Relaxed crystal structures

Mo3Os (Pm-3n), relaxed in PBEsol:
{"group": "Pm-3n", "cell": {"a": 4.943}, "sites": [["Mo", "6c", 0.25, 0, 0.5], ["Os", "2a", 0, 0, 0]]}

ScMoB2 (Amm2), relaxed in r2SCAN:
{"group": "Amm2", "cell": {"a": 3.107, "b": 3.258, "c": 9.015}, "sites": [["Sc", "2a", 0, 0, 0], ["Mo", "2b", 0.5, 0, 0.2892], ["B", "2a", 0, 0, 0.7134], ["B", "2b", 0.5, 0, 0.6089]]}

Mo3Si4 (I4/mmm), relaxed in r2SCAN:
{"group": "I4/mmm", "cell": {"a": 3.184, "c": 18.898}, "sites": [["Mo", "2a", 0, 0, 0], ["Mo", "4e", 0, 0, 0.2941], ["Si", "4e", 0, 0, 0.141], ["Si", "4e", 0, 0, 0.4311]]}
